Relaxed surfaces of AlIrO3 (P63/mmc)

Miller indices refer to the conventional cell with roughly a = 3.1 Å, c = 11.6 Å. A slab's termination, or an adsorbate's site, needn't be the most stable one. Unless it was free, the lattice is the bulk crystal's, which may come from another functional.

A (0001) slab (2 Al, 2 Ir and 6 O atoms), relaxed in r2SCAN with the first 4 atoms held:
10
Lattice="3.1788 0 0 -1.5894 2.7529 0 0 0 23.7901" pbc="T T F"
O 1.589 0.918 10.945
Al 0 1.835 10.945
O 0 1.835 12.845
Ir 0 0 13.787
O 1.589 0.918 7.256
Ir 0 0 8.105
O 0 1.835 9.076
O 1.589 0.918 14.761
Al 1.589 0.918 16.564
O 0 1.835 16.911

A (0001) slab (4 Al, 4 Ir and 12 O atoms), relaxed in r2SCAN:
20
Lattice="3.1788 0 0 0 5.5058 0 0 0 25.6904" pbc="T T F"
O 0 3.787 6.879
Al 1.589 3.817 7.505
O 0 1.89 9.077
O 1.589 4.709 9.062
Ir 0 0.104 10.021
Ir 1.589 2.816 9.98
O 1.589 1.015 10.947
O 0 3.736 10.938
Al 0 3.755 12.823
O 1.589 4.672 12.837
Al 1.589 1.002 12.868
O 0 1.919 12.853
O 0 3.768 14.743
O 1.589 0.983 14.752
Ir 0 0.063 15.711
Ir 1.589 2.857 15.67
O 0 1.956 16.628
O 1.589 4.643 16.613
Al 0 1.064 18.186
O 1.589 1.035 18.812

A (10-16) slab (14 Al, 14 Ir and 42 O atoms), relaxed in r2SCAN with the first 30 atoms held:
70
Lattice="3.1788 0 0 0 20.0527 0 0 0 26.8034" pbc="T T F"
O 0 3.958 11.839
Al 1.589 7.303 11.843
O 0 10.648 11.847
O 0 17.33 11.843
Ir 0 1.912 12.103
Ir 1.589 11.939 12.103
O 0 6.547 12.363
O 0 13.229 12.359
Al 1.589 16.574 12.363
O 0 19.919 12.368
O 1.589 1.691 13.4
Al 0 5.036 13.404
O 1.589 8.381 13.408
O 1.589 15.062 13.404
Ir 0 9.671 13.664
Ir 1.589 19.697 13.664
O 1.589 4.28 13.924
O 1.589 10.961 13.92
Al 0 14.306 13.924
O 1.589 17.651 13.929
Al 1.589 2.768 14.965
O 0 6.113 14.969
O 0 12.795 14.965
O 0 19.476 14.961
Ir 1.589 7.403 15.225
Ir 0 17.43 15.225
O 0 2.012 15.485
O 0 8.694 15.481
Al 1.589 12.039 15.485
O 0 15.384 15.49
O 1.589 3.371 7.21
Al 0 13.939 7.231
O 1.589 17.474 7.188
Ir 0 18.741 7.466
O 1.589 12.929 7.603
O 1.589 19.933 7.645
Al 0 3.269 7.845
O 1.589 7.449 8.092
O 0 15.121 8.636
O 0 1.676 8.77
Al 1.589 11.738 8.922
Ir 1.589 16.459 8.914
Ir 0 7.058 9.061
O 0 10.842 9.114
Al 1.589 1.001 9.159
O 0 17.714 9.191
O 0 4.415 9.285
O 1.589 6.315 10.245
Al 0 9.405 10.331
O 1.589 12.879 10.289
O 1.589 19.552 10.284
Ir 1.589 4.238 10.52
Ir 0 14.19 10.523
O 1.589 2.177 10.801
O 1.589 15.452 10.777
Al 0 18.872 10.828
O 1.589 8.885 10.895
O 1.589 10.459 16.329
O 1.589 17.082 16.447
Al 0 0.519 16.489
O 1.589 3.908 16.512
Ir 0 5.098 16.694
Ir 1.589 15.106 16.822
Al 0 10.032 16.856
O 1.589 6.377 16.966
O 1.589 0.342 17.098
O 1.589 12.987 17.074
O 0 14.918 17.952
Ir 0 12.216 18.248
O 1.589 11.871 19.24

A (10-10) slab (8 Al, 8 Ir and 24 O atoms), relaxed in r2SCAN:
40
Lattice="3.1788 0 0 0 11.3704 0 0 0 26.2493" pbc="T T F"
O 1.589 8.528 7.369
Al 0 8.528 7.926
O 0 6.521 8.085
O 0 10.535 8.085
Ir 1.589 0.027 8.89
Ir 1.589 5.658 8.89
O 0 1.117 9.839
O 0 4.568 9.839
O 0 8.528 9.904
Al 0 2.843 10.308
Al 1.589 8.528 10.635
O 1.589 6.448 10.741
O 1.589 10.607 10.741
O 1.589 2.843 11.128
Ir 0 0.105 11.714
Ir 0 5.581 11.714
O 1.589 8.528 12.447
O 1.589 0.944 12.774
O 1.589 4.741 12.774
Al 1.589 2.843 12.928
Al 0 8.528 13.321
O 0 6.629 13.475
O 0 10.426 13.475
O 0 2.843 13.802
Ir 1.589 5.79 14.535
Ir 1.589 11.266 14.535
O 0 8.528 15.121
O 0 0.763 15.508
O 0 4.922 15.508
Al 0 2.843 15.615
Al 1.589 8.528 15.941
O 1.589 2.843 16.345
O 1.589 6.802 16.411
O 1.589 10.254 16.411
Ir 0 5.712 17.36
Ir 0 11.343 17.36
O 1.589 0.836 18.165
O 1.589 4.85 18.165
Al 1.589 2.843 18.323
O 0 2.843 18.88

A (10-13) slab (20 Al, 20 Ir and 60 O atoms), relaxed in r2SCAN:
100
Lattice="6.3576 0 0 1.5894 14.0532 0 0 0 25.4568" pbc="T T F"
Ir 6.357 4.778 7.182
O 1.397 3.586 7.349
O 4.96 3.586 7.353
O 4.856 12.844 7.414
O 1.505 12.851 7.424
O 6.357 6.933 7.519
O 3.179 7.304 7.567
Ir 5.087 11.15 8.219
Ir 1.275 11.154 8.224
Al 1.613 7.429 8.255
Al 4.744 7.428 8.255
Al 4.777 14.022 8.722
Al 7.94 14.026 8.735
O 1.518 9.072 9.063
O 4.839 9.071 9.063
Ir 1.59 3.067 9.244
Ir 4.768 3.068 9.248
O 3.182 1.699 9.309
O 3.178 4.298 9.277
O 6.355 1.687 9.351
O 6.359 4.28 9.358
O 3.183 13.642 9.418
O 3.178 11.067 9.487
O 6.355 13.637 9.483
O 1.574 6.327 9.678
O 4.783 6.325 9.678
O 6.357 11.02 9.702
Al 3.178 5.797 10.31
Al 6.358 5.845 10.376
Ir 3.179 9.24 10.393
Ir 6.357 9.191 10.479
Al 3.179 12.44 10.741
Al 6.358 12.574 10.899
O 1.608 2.637 11.309
O 4.75 2.645 11.318
O 3.179 7.384 11.414
O 6.357 7.376 11.45
Ir 3.173 1.339 11.538
O 1.589 12.013 11.522
O 4.768 12.017 11.522
Ir 6.364 1.356 11.559
O 1.611 9.407 11.748
O 4.747 9.409 11.749
O 6.358 4.75 11.847
O 1.579 0.023 11.868
O 4.779 0.061 11.916
O 3.178 4.767 11.859
Al 1.592 4.231 12.5
Al 4.766 4.226 12.497
Ir 1.589 7.582 12.728
Ir 4.768 7.582 12.728
Al 1.587 10.933 12.957
Al 4.771 10.938 12.96
O 3.168 1.05 13.541
O 6.367 1.088 13.589
O 3.178 10.414 13.61
O 6.359 10.397 13.598
O 1.568 5.757 13.709
O 4.789 5.755 13.708
O 4.768 3.147 13.935
O 1.589 3.151 13.935
Ir 3.172 13.808 13.898
Ir 6.363 13.825 13.918
O 3.179 7.788 14.007
O 6.357 7.78 14.043
O 1.571 12.526 14.147
O 4.787 12.519 14.139
Al 3.178 2.59 14.558
Al 6.358 2.724 14.716
Ir 3.179 5.973 14.978
Ir 6.357 5.924 15.064
Al 3.179 9.318 15.081
Al 6.358 9.367 15.147
O 3.179 4.143 15.755
O 1.604 8.837 15.779
O 4.753 8.838 15.779
O 3.182 1.527 15.974
O 6.353 1.522 16.039
O 6.358 4.096 15.97
O 3.177 10.884 16.099
O 3.182 13.477 16.106
O 6.354 13.464 16.148
O 6.358 10.866 16.18
Ir 1.589 12.097 16.213
Ir 4.768 12.095 16.209
O 1.66 6.092 16.394
O 4.697 6.093 16.394
Al 1.597 1.138 16.722
Al 4.76 1.142 16.735
Ir 1.904 4.01 17.233
Ir 4.45 4.014 17.238
Al 1.566 7.735 17.202
Al 4.792 7.735 17.202
O 6.358 7.86 17.89
O 3.179 8.231 17.938
O 1.674 2.313 18.033
O 4.681 2.32 18.043
O 1.781 11.578 18.108
O 4.576 11.578 18.104
Ir 3.18 10.386 18.275
